Relaxed structures from a DFT study of an adlayer of CO on Al-terminated Al3Ti(110)

They can include metastable forms and reference structures, such as a clean host or a free molecule. Learned potentials proposed many of the starting structures, and made any amorphous part.

A slab (Al66C9O9Ti18), relaxed in rev-vdW-DF2 with the first 48 atoms held:
102
Lattice="10.842 0 0 -2.7105 12.9145 0 0 0 25" pbc="T T F"
Al 1.355 2.152 6
Al 4.066 2.152 6
Al 6.776 2.152 6
Al 9.487 2.152 6
Al -1.355 6.457 6
Al 1.355 6.457 6
Al 4.066 6.457 6
Al 6.776 6.457 6
Al -1.355 10.762 6
Al 1.355 10.762 6
Al 4.066 10.762 6
Al 6.776 10.762 6
Al 0 0 7.355
Ti 2.711 0 7.355
Al 5.421 0 7.355
Ti 8.132 0 7.355
Ti 0 4.305 7.355
Al 2.71 4.305 7.355
Ti 5.421 4.305 7.355
Al 8.132 4.305 7.355
Al 0 8.61 7.355
Ti 2.711 8.61 7.355
Al 5.421 8.61 7.355
Ti 8.131 8.61 7.355
Al 1.355 2.152 8.71
Al 4.066 2.152 8.71
Al 6.776 2.152 8.71
Al 9.487 2.152 8.71
Al -1.355 6.457 8.71
Al 1.355 6.457 8.71
Al 4.066 6.457 8.71
Al 6.776 6.457 8.71
Al -1.355 10.762 8.71
Al 1.355 10.762 8.71
Al 4.066 10.762 8.71
Al 6.776 10.762 8.71
Ti 0 0 10.066
Al 2.711 0 10.066
Ti 5.421 0 10.066
Al 8.132 0 10.066
Al 0 4.305 10.066
Ti 2.71 4.305 10.066
Al 5.421 4.305 10.066
Ti 8.132 4.305 10.066
Ti 0 8.61 10.066
Al 2.711 8.61 10.066
Ti 5.421 8.61 10.066
Al 8.131 8.61 10.066
Al 1.359 2.175 11.4
Al 4.066 2.203 11.39
Al 6.777 2.18 11.402
Al 9.484 2.162 11.406
Al 1.368 6.427 11.43
Al 4.05 6.429 11.395
Al 6.793 6.413 11.376
Al 9.476 6.407 11.378
Al 1.351 10.77 11.393
Al 4.075 10.762 11.392
Al -1.344 10.723 11.511
Al 6.779 10.728 11.484
Al -0.075 8.453 12.58
Al 5.51 8.463 12.577
Ti 2.696 0.005 12.803
Al -2.69 12.884 12.808
Ti 5.457 12.88 12.792
Al 5.432 0.171 12.919
Al 8.13 4.249 12.95
Ti -0.001 4.315 12.98
Al 2.705 4.393 13.043
Ti 5.403 4.377 12.993
Ti 8.128 8.591 12.963
Ti 2.715 8.677 12.951
Al 4.067 2.172 14.029
Al 6.84 6.417 14.015
Al 9.492 6.412 14.023
Al 1.374 2.11 14.119
Al 9.437 2.061 14.059
Al 6.798 2.155 14.085
Al 3.956 10.939 14.101
Al 1.402 10.96 14.104
Al 1.333 6.607 14.209
Al 4.108 6.617 14.237
C 1.097 8.679 14.201
C 4.329 8.744 14.176
Al 6.655 10.199 14.372
C -0.832 12.266 14.424
C 6.312 12.338 14.44
Al -1.257 10.076 14.452
C -0.236 4.262 15.027
C 5.396 4.254 15.047
C 8.051 8.423 14.998
O 0.44 9.656 15.089
O 4.999 9.7 15.078
O -1.324 11.649 15.443
O 6.792 11.73 15.461
C 1.402 1.776 16.098
O -0.338 4.223 16.203
O 5.373 4.229 16.228
C 3.664 6.842 16.18
O 8 8.351 16.209
O 1.443 1.485 17.204
O 3.467 7.164 17.264

A slab (Al66C9O9Ti18), relaxed in rev-vdW-DF2 with the first 48 atoms held:
102
Lattice="10.842 0 0 -2.7105 12.9145 0 0 0 25" pbc="T T F"
Al 1.355 2.152 6
Al 4.066 2.152 6
Al 6.776 2.152 6
Al 9.487 2.152 6
Al -1.355 6.457 6
Al 1.355 6.457 6
Al 4.066 6.457 6
Al 6.776 6.457 6
Al -1.355 10.762 6
Al 1.355 10.762 6
Al 4.066 10.762 6
Al 6.776 10.762 6
Al 0 0 7.355
Ti 2.711 0 7.355
Al 5.421 0 7.355
Ti 8.132 0 7.355
Ti 0 4.305 7.355
Al 2.71 4.305 7.355
Ti 5.421 4.305 7.355
Al 8.132 4.305 7.355
Al 0 8.61 7.355
Ti 2.711 8.61 7.355
Al 5.421 8.61 7.355
Ti 8.131 8.61 7.355
Al 1.355 2.152 8.71
Al 4.066 2.152 8.71
Al 6.776 2.152 8.71
Al 9.487 2.152 8.71
Al -1.355 6.457 8.71
Al 1.355 6.457 8.71
Al 4.066 6.457 8.71
Al 6.776 6.457 8.71
Al -1.355 10.762 8.71
Al 1.355 10.762 8.71
Al 4.066 10.762 8.71
Al 6.776 10.762 8.71
Ti 0 0 10.066
Al 2.711 0 10.066
Ti 5.421 0 10.066
Al 8.132 0 10.066
Al 0 4.305 10.066
Ti 2.71 4.305 10.066
Al 5.421 4.305 10.066
Ti 8.132 4.305 10.066
Ti 0 8.61 10.066
Al 2.711 8.61 10.066
Ti 5.421 8.61 10.066
Al 8.131 8.61 10.066
Al 1.349 2.168 11.394
Al 4.061 2.195 11.38
Al 6.776 2.178 11.378
Al 9.485 2.167 11.379
Al 1.357 6.429 11.422
Al 4.049 6.424 11.423
Al 6.791 6.407 11.372
Al 9.468 6.416 11.396
Al 1.356 10.771 11.377
Al 4.084 10.765 11.379
Al -1.355 10.729 11.565
Al 6.787 10.72 11.572
Al -0.086 8.503 12.605
Al 5.505 8.462 12.588
Ti 2.69 0.001 12.79
Ti 8.13 8.536 12.769
Al -2.695 12.879 12.848
Ti 5.441 12.912 12.781
Al 5.423 0.134 12.932
Al 8.115 4.305 12.935
Ti 2.719 8.684 12.918
Ti -0.034 4.342 13.004
Ti 5.407 4.349 13.012
Al 2.692 4.393 13.041
Al 4.026 2.149 14.004
Al 9.469 2.087 13.986
Al 6.808 6.497 14.018
Al 1.365 2.143 14.108
Al 6.796 2.162 14.101
Al -1.364 6.525 14.053
Al 1.326 10.898 14.09
Al 4.008 10.891 14.086
Al 1.351 6.565 14.202
Al 4.086 6.595 14.183
C 1.148 8.608 14.202
C 4.311 8.651 14.207
C -0.856 11.991 14.276
C 6.258 12.159 14.364
Al 6.765 9.845 14.592
Al -1.365 9.503 14.901
C -0.412 4.28 15.025
C 5.296 4.291 15.066
O 0.499 9.549 15.124
O 4.976 9.612 15.107
O -1.348 11.364 15.267
O 6.739 11.569 15.383
C 1.226 1.674 16.049
C 6.831 1.674 16.036
O -0.589 4.238 16.195
O 5.238 4.258 16.244
C -1.81 8.644 16.732
O 1.163 1.286 17.127
O 6.894 1.259 17.106
O 8.61 8.126 17.665

A slab (Al66C12O12Ti18), relaxed in rev-vdW-DF2 with the first 48 atoms held:
108
Lattice="10.842 0 0 -2.7105 12.9145 0 0 0 25" pbc="T T F"
Al 1.355 2.152 6
Al 4.066 2.152 6
Al 6.776 2.152 6
Al 9.487 2.152 6
Al -1.355 6.457 6
Al 1.355 6.457 6
Al 4.066 6.457 6
Al 6.776 6.457 6
Al -1.355 10.762 6
Al 1.355 10.762 6
Al 4.066 10.762 6
Al 6.776 10.762 6
Al 0 0 7.355
Ti 2.711 0 7.355
Al 5.421 0 7.355
Ti 8.132 0 7.355
Ti 0 4.305 7.355
Al 2.71 4.305 7.355
Ti 5.421 4.305 7.355
Al 8.132 4.305 7.355
Al 0 8.61 7.355
Ti 2.711 8.61 7.355
Al 5.421 8.61 7.355
Ti 8.131 8.61 7.355
Al 1.355 2.152 8.71
Al 4.066 2.152 8.71
Al 6.776 2.152 8.71
Al 9.487 2.152 8.71
Al -1.355 6.457 8.71
Al 1.355 6.457 8.71
Al 4.066 6.457 8.71
Al 6.776 6.457 8.71
Al -1.355 10.762 8.71
Al 1.355 10.762 8.71
Al 4.066 10.762 8.71
Al 6.776 10.762 8.71
Ti 0 0 10.066
Al 2.711 0 10.066
Ti 5.421 0 10.066
Al 8.132 0 10.066
Al 0 4.305 10.066
Ti 2.71 4.305 10.066
Al 5.421 4.305 10.066
Ti 8.132 4.305 10.066
Ti 0 8.61 10.066
Al 2.711 8.61 10.066
Ti 5.421 8.61 10.066
Al 8.131 8.61 10.066
Al 1.35 2.167 11.391
Al 4.059 2.185 11.373
Al 6.783 2.187 11.365
Al 9.493 2.179 11.375
Al 1.371 6.415 11.419
Al 4.052 6.437 11.436
Al 6.78 6.411 11.413
Al 1.341 10.773 11.373
Al 4.068 10.778 11.369
Al 9.452 6.399 11.458
Al -1.359 10.722 11.536
Al 6.783 10.75 11.55
Al -0.045 8.466 12.525
Al 5.52 8.578 12.622
Ti 8.147 0.002 12.768
Ti -0.026 12.913 12.801
Al 8.114 12.911 12.831
Al 5.418 0.173 12.913
Al 8.121 4.303 12.885
Al 2.682 4.381 12.939
Ti 8.142 8.532 12.858
Ti 2.727 8.677 12.895
Ti 5.38 4.329 12.983
Ti -0.004 4.367 13.002
Al 9.473 2.116 13.992
Al 1.336 2.128 14.099
Al 4.025 2.179 14.065
Al 6.815 2.167 14.091
Al 6.751 6.404 14.115
C 1.097 8.688 14.147
Al 1.467 10.941 14.083
Al 4.068 10.947 14.1
Al 1.277 6.628 14.241
Al 4.112 6.608 14.231
C 4.247 8.67 14.208
Al 9.466 6.528 14.256
C 6.258 12.018 14.254
Al -1.216 10.037 14.399
C -0.873 12.242 14.394
C 8.255 8.37 14.823
C 5.299 4.297 15.028
Al 6.609 9.59 14.968
C -0.044 4.322 15.059
O 0.476 9.657 15.071
O 4.806 9.59 15.232
O 6.79 11.383 15.236
O -1.374 11.594 15.389
C 8.024 5.783 15.653
C 2.663 6.125 15.752
C 4.095 1.521 15.96
C 1.063 1.662 16.034
C 7.107 1.894 16.051
O 7.759 8.644 16.052
O -0.048 4.261 16.234
O 5.264 4.268 16.207
O 8.036 5.106 16.617
O 2.682 5.541 16.772
O 4.083 0.99 16.979
O 0.919 1.265 17.1
O 7.322 1.605 17.141

A slab (Al66C12O12Ti18), relaxed in rev-vdW-DF2 with the first 48 atoms held:
108
Lattice="10.842 0 0 -2.7105 12.9145 0 0 0 25" pbc="T T F"
Al 1.355 2.152 6
Al 4.066 2.152 6
Al 6.776 2.152 6
Al 9.487 2.152 6
Al -1.355 6.457 6
Al 1.355 6.457 6
Al 4.066 6.457 6
Al 6.776 6.457 6
Al -1.355 10.762 6
Al 1.355 10.762 6
Al 4.066 10.762 6
Al 6.776 10.762 6
Al 0 0 7.355
Ti 2.711 0 7.355
Al 5.421 0 7.355
Ti 8.132 0 7.355
Ti 0 4.305 7.355
Al 2.71 4.305 7.355
Ti 5.421 4.305 7.355
Al 8.132 4.305 7.355
Al 0 8.61 7.355
Ti 2.711 8.61 7.355
Al 5.421 8.61 7.355
Ti 8.131 8.61 7.355
Al 1.355 2.152 8.71
Al 4.066 2.152 8.71
Al 6.776 2.152 8.71
Al 9.487 2.152 8.71
Al -1.355 6.457 8.71
Al 1.355 6.457 8.71
Al 4.066 6.457 8.71
Al 6.776 6.457 8.71
Al -1.355 10.762 8.71
Al 1.355 10.762 8.71
Al 4.066 10.762 8.71
Al 6.776 10.762 8.71
Ti 0 0 10.066
Al 2.711 0 10.066
Ti 5.421 0 10.066
Al 8.132 0 10.066
Al 0 4.305 10.066
Ti 2.71 4.305 10.066
Al 5.421 4.305 10.066
Ti 8.132 4.305 10.066
Ti 0 8.61 10.066
Al 2.711 8.61 10.066
Ti 5.421 8.61 10.066
Al 8.131 8.61 10.066
Al 1.347 2.167 11.385
Al 4.058 2.19 11.372
Al 6.785 2.184 11.367
Al 9.489 2.178 11.377
Al 1.362 6.419 11.406
Al 4.042 6.429 11.431
Al 6.771 6.422 11.382
Al 9.436 6.419 11.444
Al 1.345 10.771 11.369
Al 4.068 10.777 11.376
Al -1.351 10.727 11.565
Al 6.776 10.75 11.557
Al -0.077 8.467 12.525
Al 5.502 8.55 12.636
Ti 2.689 0.008 12.788
Ti 8.145 0 12.773
Ti 8.105 8.542 12.769
Al 8.126 12.901 12.846
Al 5.418 0.156 12.91
Al 2.671 4.394 12.932
Ti 2.72 8.669 12.9
Ti 5.381 4.341 13.005
Al 8.116 4.326 12.96
Ti -0.019 4.366 13.022
Al 9.474 2.101 13.986
Al 1.341 2.146 14.092
Al 4.025 2.163 14.057
Al 6.82 2.159 14.09
Al 6.814 6.413 14.131
C 1.08 8.644 14.14
Al 1.401 10.919 14.083
Al 4.043 10.933 14.102
Al -1.332 6.52 14.186
Al 1.308 6.601 14.22
Al 4.118 6.596 14.222
C 4.215 8.668 14.226
C 6.237 12.04 14.292
C -0.861 12.141 14.334
Al -1.277 9.824 14.509
C 8.351 8.055 14.798
Al 6.681 9.587 14.885
C 5.163 4.229 15.024
C -0.259 4.286 15.063
O 0.47 9.601 15.092
O 4.841 9.583 15.186
O 6.745 11.407 15.274
O -1.379 11.491 15.315
C 2.668 6.171 15.775
C 4.115 1.448 15.935
C 1.064 1.648 16.012
C 7.12 1.924 16.047
O 7.703 8.54 15.964
C 7.136 6.108 16.139
O -0.363 4.234 16.238
O 5.073 4.17 16.204
O 2.675 5.654 16.83
O 4.104 0.864 16.925
O 0.925 1.245 17.077
O 7.34 1.691 17.151
O 7.385 5.734 17.189

A slab (Al66C12O12Ti18), relaxed in rev-vdW-DF2 with the first 48 atoms held:
108
Lattice="10.842 0 0 -2.7105 12.9145 0 0 0 25" pbc="T T F"
Al 1.355 2.152 6
Al 4.066 2.152 6
Al 6.776 2.152 6
Al 9.487 2.152 6
Al -1.355 6.457 6
Al 1.355 6.457 6
Al 4.066 6.457 6
Al 6.776 6.457 6
Al -1.355 10.762 6
Al 1.355 10.762 6
Al 4.066 10.762 6
Al 6.776 10.762 6
Al 0 0 7.355
Ti 2.711 0 7.355
Al 5.421 0 7.355
Ti 8.132 0 7.355
Ti 0 4.305 7.355
Al 2.71 4.305 7.355
Ti 5.421 4.305 7.355
Al 8.132 4.305 7.355
Al 0 8.61 7.355
Ti 2.711 8.61 7.355
Al 5.421 8.61 7.355
Ti 8.131 8.61 7.355
Al 1.355 2.152 8.71
Al 4.066 2.152 8.71
Al 6.776 2.152 8.71
Al 9.487 2.152 8.71
Al -1.355 6.457 8.71
Al 1.355 6.457 8.71
Al 4.066 6.457 8.71
Al 6.776 6.457 8.71
Al -1.355 10.762 8.71
Al 1.355 10.762 8.71
Al 4.066 10.762 8.71
Al 6.776 10.762 8.71
Ti 0 0 10.066
Al 2.711 0 10.066
Ti 5.421 0 10.066
Al 8.132 0 10.066
Al 0 4.305 10.066
Ti 2.71 4.305 10.066
Al 5.421 4.305 10.066
Ti 8.132 4.305 10.066
Ti 0 8.61 10.066
Al 2.711 8.61 10.066
Ti 5.421 8.61 10.066
Al 8.131 8.61 10.066
Al 4.081 10.771 11.339
Al 1.345 2.163 11.367
Al 4.053 2.195 11.402
Al 6.771 2.175 11.363
Al 9.484 2.173 11.388
Al 1.351 6.438 11.408
Al 4.033 6.421 11.432
Al 6.775 6.419 11.396
Al 9.447 6.44 11.433
Al 1.37 10.781 11.411
Al -1.37 10.74 11.558
Al 6.789 10.742 11.569
Al -0.075 8.554 12.546
Al 5.498 8.541 12.643
Al 5.443 0.106 12.794
Ti 8.09 8.526 12.761
Ti 0.004 12.879 12.825
Ti 5.436 12.902 12.78
Al 2.638 4.364 12.881
Ti 2.714 8.658 12.873
Al 8.122 12.901 12.902
Ti 5.357 4.315 12.987
Al 8.095 4.329 12.962
Ti -0.048 4.388 13.019
Al 9.436 2.099 14.009
Al 4.066 10.916 14.039
Al 6.786 2.144 14.077
Al 1.256 2.184 14.07
Al 3.976 2.265 14.075
Al 6.78 6.395 14.137
Al 9.446 6.509 14.128
C -0.923 11.736 14.068
Al 1.294 6.542 14.184
Al 4.116 6.599 14.218
C 1.09 8.567 14.181
C 4.166 8.674 14.232
C 6.277 11.972 14.245
Al 1.447 11.03 14.432
C 3.929 0.361 14.575
Al -0.952 9.342 14.821
C 8.36 8.13 14.855
Al 6.626 9.505 14.911
C 5.156 4.196 15.012
C -0.203 4.331 15.074
O -1.398 11.102 15.081
O 4.791 9.582 15.189
O 6.784 11.317 15.217
O 0.781 9.515 15.321
O 1.459 12.48 15.596
C 2.717 6.157 15.743
C 6.462 1.548 15.974
C 1.54 1.77 16.004
O 7.511 8.395 15.992
C 7.197 6.009 16.099
O 5.066 4.129 16.195
O -0.266 4.283 16.25
O 2.663 5.676 16.813
O 6.331 1.063 17.001
O 1.71 1.415 17.081
O 7.461 5.599 17.134

A slab (Al66C12O12Ti18), relaxed in rev-vdW-DF2 with the first 48 atoms held:
108
Lattice="10.842 0 0 -2.7105 12.9145 0 0 0 25" pbc="T T F"
Al 1.355 2.152 6
Al 4.066 2.152 6
Al 6.776 2.152 6
Al 9.487 2.152 6
Al -1.355 6.457 6
Al 1.355 6.457 6
Al 4.066 6.457 6
Al 6.776 6.457 6
Al -1.355 10.762 6
Al 1.355 10.762 6
Al 4.066 10.762 6
Al 6.776 10.762 6
Al 0 0 7.355
Ti 2.711 0 7.355
Al 5.421 0 7.355
Ti 8.132 0 7.355
Ti 0 4.305 7.355
Al 2.71 4.305 7.355
Ti 5.421 4.305 7.355
Al 8.132 4.305 7.355
Al 0 8.61 7.355
Ti 2.711 8.61 7.355
Al 5.421 8.61 7.355
Ti 8.131 8.61 7.355
Al 1.355 2.152 8.71
Al 4.066 2.152 8.71
Al 6.776 2.152 8.71
Al 9.487 2.152 8.71
Al -1.355 6.457 8.71
Al 1.355 6.457 8.71
Al 4.066 6.457 8.71
Al 6.776 6.457 8.71
Al -1.355 10.762 8.71
Al 1.355 10.762 8.71
Al 4.066 10.762 8.71
Al 6.776 10.762 8.71
Ti 0 0 10.066
Al 2.711 0 10.066
Ti 5.421 0 10.066
Al 8.132 0 10.066
Al 0 4.305 10.066
Ti 2.71 4.305 10.066
Al 5.421 4.305 10.066
Ti 8.132 4.305 10.066
Ti 0 8.61 10.066
Al 2.711 8.61 10.066
Ti 5.421 8.61 10.066
Al 8.131 8.61 10.066
Al 4.081 10.771 11.339
Al 1.346 2.164 11.368
Al 4.053 2.195 11.401
Al 6.771 2.174 11.363
Al 9.484 2.173 11.389
Al 1.351 6.438 11.408
Al 4.033 6.421 11.432
Al 6.775 6.419 11.395
Al 9.447 6.44 11.431
Al 1.37 10.781 11.411
Al -1.37 10.739 11.558
Al 6.789 10.742 11.569
Al -0.075 8.554 12.546
Al 5.497 8.543 12.643
Al 5.443 0.105 12.794
Ti 8.089 8.525 12.76
Ti 0.003 12.879 12.825
Ti 5.437 12.902 12.78
Al 2.637 4.361 12.881
Ti 2.713 8.658 12.873
Al 8.121 12.899 12.903
Ti 5.357 4.315 12.987
Al 8.095 4.329 12.959
Ti -0.049 4.389 13.018
Al 9.437 2.099 14.011
Al 4.065 10.916 14.04
Al 6.787 2.143 14.077
Al 1.254 2.181 14.071
Al 3.978 2.265 14.073
Al 6.78 6.396 14.136
Al 9.447 6.509 14.126
C -0.925 11.736 14.067
Al 1.295 6.542 14.182
Al 4.116 6.599 14.219
C 1.089 8.567 14.181
C 4.165 8.673 14.233
C 6.276 11.969 14.245
Al 1.445 11.029 14.433
C 3.926 0.36 14.575
Al -0.954 9.342 14.821
C 8.358 8.127 14.855
Al 6.623 9.501 14.913
C 5.155 4.196 15.012
C -0.206 4.336 15.072
O -1.4 11.102 15.081
O 4.789 9.581 15.19
O 6.784 11.313 15.216
O 0.778 9.515 15.321
O 1.457 12.48 15.596
C 2.715 6.149 15.739
C 6.461 1.548 15.974
C 1.588 1.821 16.009
O 7.507 8.388 15.991
C 7.226 5.98 16.085
O 5.065 4.13 16.195
O -0.27 4.29 16.249
O 2.66 5.659 16.806
O 6.328 1.063 17.001
O 1.784 1.506 17.094
O 7.503 5.555 17.11

A slab (Al66C15O15Ti18), relaxed in rev-vdW-DF2 with the first 48 atoms held:
114
Lattice="10.842 0 0 -2.7105 12.9145 0 0 0 25" pbc="T T F"
Al 1.355 2.152 6
Al 4.066 2.152 6
Al 6.776 2.152 6
Al 9.487 2.152 6
Al -1.355 6.457 6
Al 1.355 6.457 6
Al 4.066 6.457 6
Al 6.776 6.457 6
Al -1.355 10.762 6
Al 1.355 10.762 6
Al 4.066 10.762 6
Al 6.776 10.762 6
Al 0 0 7.355
Ti 2.711 0 7.355
Al 5.421 0 7.355
Ti 8.132 0 7.355
Ti 0 4.305 7.355
Al 2.71 4.305 7.355
Ti 5.421 4.305 7.355
Al 8.132 4.305 7.355
Al 0 8.61 7.355
Ti 2.711 8.61 7.355
Al 5.421 8.61 7.355
Ti 8.131 8.61 7.355
Al 1.355 2.152 8.71
Al 4.066 2.152 8.71
Al 6.776 2.152 8.71
Al 9.487 2.152 8.71
Al -1.355 6.457 8.71
Al 1.355 6.457 8.71
Al 4.066 6.457 8.71
Al 6.776 6.457 8.71
Al -1.355 10.762 8.71
Al 1.355 10.762 8.71
Al 4.066 10.762 8.71
Al 6.776 10.762 8.71
Ti 0 0 10.066
Al 2.711 0 10.066
Ti 5.421 0 10.066
Al 8.132 0 10.066
Al 0 4.305 10.066
Ti 2.71 4.305 10.066
Al 5.421 4.305 10.066
Ti 8.132 4.305 10.066
Ti 0 8.61 10.066
Al 2.711 8.61 10.066
Ti 5.421 8.61 10.066
Al 8.131 8.61 10.066
Al 1.342 2.204 11.365
Al 4.074 2.186 11.382
Al 6.788 2.186 11.429
Al 9.489 2.184 11.397
Al 4.05 6.448 11.435
Al 6.775 6.373 11.354
Al 9.476 6.388 11.376
Al 1.347 6.482 11.445
Al 4.088 10.738 11.406
Al -1.372 10.793 11.438
Al 1.359 10.759 11.4
Al 6.813 10.71 11.535
Ti 8.186 8.442 12.599
Al 5.59 8.485 12.632
Ti 5.481 12.868 12.747
Ti 2.683 0.064 12.765
Al 8.144 4.288 12.849
Al 0.016 8.762 12.804
Al 2.701 12.781 12.761
Al 0.008 0.072 12.859
Al 2.716 4.396 12.885
Ti 5.412 4.265 12.985
Ti 0.003 4.405 13.01
Ti 2.879 8.782 13.176
C 6.573 11.752 13.896
Al 6.799 6.41 13.983
Al 3.983 2.136 14.118
Al 9.528 2.171 14.077
Al 1.358 2.255 14.067
C -1.55 8.596 14.124
C -0.845 11.883 14.123
Al 6.714 2.113 14.199
Al 1.351 6.512 14.22
Al 4.157 6.492 14.226
Al 9.438 6.539 14.194
C 6.84 0.098 14.346
Al 4.568 10.797 14.271
C 1.12 12.584 14.296
C 1.264 8.519 14.444
C 4.522 8.474 14.366
O 7.179 11.154 14.85
C 5.554 4.35 15.037
C 0.037 4.308 15.059
Al 7.25 9.306 15.134
O 5.341 9.341 15.238
O -1.052 11.274 15.177
Al 2.129 10.308 15.261
O 1.459 12.003 15.387
O 4.092 12.175 15.417
C 8.173 2.384 15.691
Al -1.034 9.485 15.732
C 0.817 1.471 15.822
C 2.718 5.981 15.762
O 0.774 9.191 15.778
C 8.614 6.207 15.992
C 3.918 1.931 16.127
O 0.055 4.235 16.237
O 5.597 4.366 16.218
O 8.295 9.273 16.546
O 0.646 0.912 16.815
O 2.749 5.376 16.767
O 8.247 2.579 16.852
O 8.287 5.865 17.045
C 3.13 10.365 17.14
O 3.847 1.693 17.242
O 3.862 10.32 18.003

A slab (Al66C15O15Ti18), relaxed in rev-vdW-DF2 with the first 48 atoms held:
114
Lattice="10.842 0 0 -2.7105 12.9145 0 0 0 25" pbc="T T F"
Al 1.355 2.152 6
Al 4.066 2.152 6
Al 6.776 2.152 6
Al 9.487 2.152 6
Al -1.355 6.457 6
Al 1.355 6.457 6
Al 4.066 6.457 6
Al 6.776 6.457 6
Al -1.355 10.762 6
Al 1.355 10.762 6
Al 4.066 10.762 6
Al 6.776 10.762 6
Al 0 0 7.355
Ti 2.711 0 7.355
Al 5.421 0 7.355
Ti 8.132 0 7.355
Ti 0 4.305 7.355
Al 2.71 4.305 7.355
Ti 5.421 4.305 7.355
Al 8.132 4.305 7.355
Al 0 8.61 7.355
Ti 2.711 8.61 7.355
Al 5.421 8.61 7.355
Ti 8.131 8.61 7.355
Al 1.355 2.152 8.71
Al 4.066 2.152 8.71
Al 6.776 2.152 8.71
Al 9.487 2.152 8.71
Al -1.355 6.457 8.71
Al 1.355 6.457 8.71
Al 4.066 6.457 8.71
Al 6.776 6.457 8.71
Al -1.355 10.762 8.71
Al 1.355 10.762 8.71
Al 4.066 10.762 8.71
Al 6.776 10.762 8.71
Ti 0 0 10.066
Al 2.711 0 10.066
Ti 5.421 0 10.066
Al 8.132 0 10.066
Al 0 4.305 10.066
Ti 2.71 4.305 10.066
Al 5.421 4.305 10.066
Ti 8.132 4.305 10.066
Ti 0 8.61 10.066
Al 2.711 8.61 10.066
Ti 5.421 8.61 10.066
Al 8.131 8.61 10.066
Al 1.356 2.203 11.424
Al 4.063 2.207 11.388
Al 6.77 2.173 11.356
Al 9.477 2.167 11.378
Al 1.363 6.445 11.359
Al 4.07 6.422 11.382
Al 6.823 6.39 11.401
Al 9.485 6.418 11.418
Al -1.33 10.743 11.433
Al 4.056 10.77 11.425
Al 6.77 10.732 11.499
Al 1.337 10.758 11.513
Al 5.6 8.455 12.576
Al 0.048 8.454 12.657
Al 8.008 12.909 12.737
Al 5.4 0.009 12.828
Ti 2.666 0.131 12.762
Al 2.706 4.287 12.84
Ti 5.377 12.889 12.816
Al 8.133 4.321 12.891
Ti 2.782 8.646 12.947
Ti 8.27 8.649 12.937
Ti 0.006 4.292 12.959
Ti 5.419 4.365 12.979
C 1.305 9.431 13.931
Al 6.746 2.163 14.034
Al 9.398 2.118 14.091
Al 4.057 2.296 14.097
Al 1.45 6.384 14.082
Al -1.288 6.479 14.12
Al 6.836 6.524 14.123
Al -0.955 10.564 14.123
Al 1.252 2.098 14.16
Al 4.118 6.553 14.223
C 4.38 8.722 14.158
Al 3.987 10.892 14.255
C -1.198 12.69 14.307
C 3.837 0.208 14.402
Al 6.775 10.079 14.449
C 6.206 12.25 14.437
C 0.036 4.324 14.997
C 5.409 4.357 15.023
C 8.537 8.707 14.95
O 0.663 10.121 14.975
O 5.104 9.574 15.083
O -1.495 11.943 15.321
O 6.723 11.644 15.447
C 8.168 5.883 15.626
C 2.628 2.628 15.65
O 1.287 12.794 15.664
C 0.832 7.131 15.83
Al 1.979 11.15 15.784
C 6.537 1.631 15.951
C 9.668 1.72 16.044
O 0.041 4.339 16.18
O 5.395 4.351 16.205
C 3.96 6.831 16.219
O 8.675 8.747 16.152
O 8.168 5.262 16.629
O 2.656 3.136 16.715
O 0.7 7.682 16.838
O 6.447 1.162 16.996
O 9.776 1.369 17.129
O 3.822 7.225 17.285
C 1.614 10.696 17.812
O 1.873 10.243 18.826
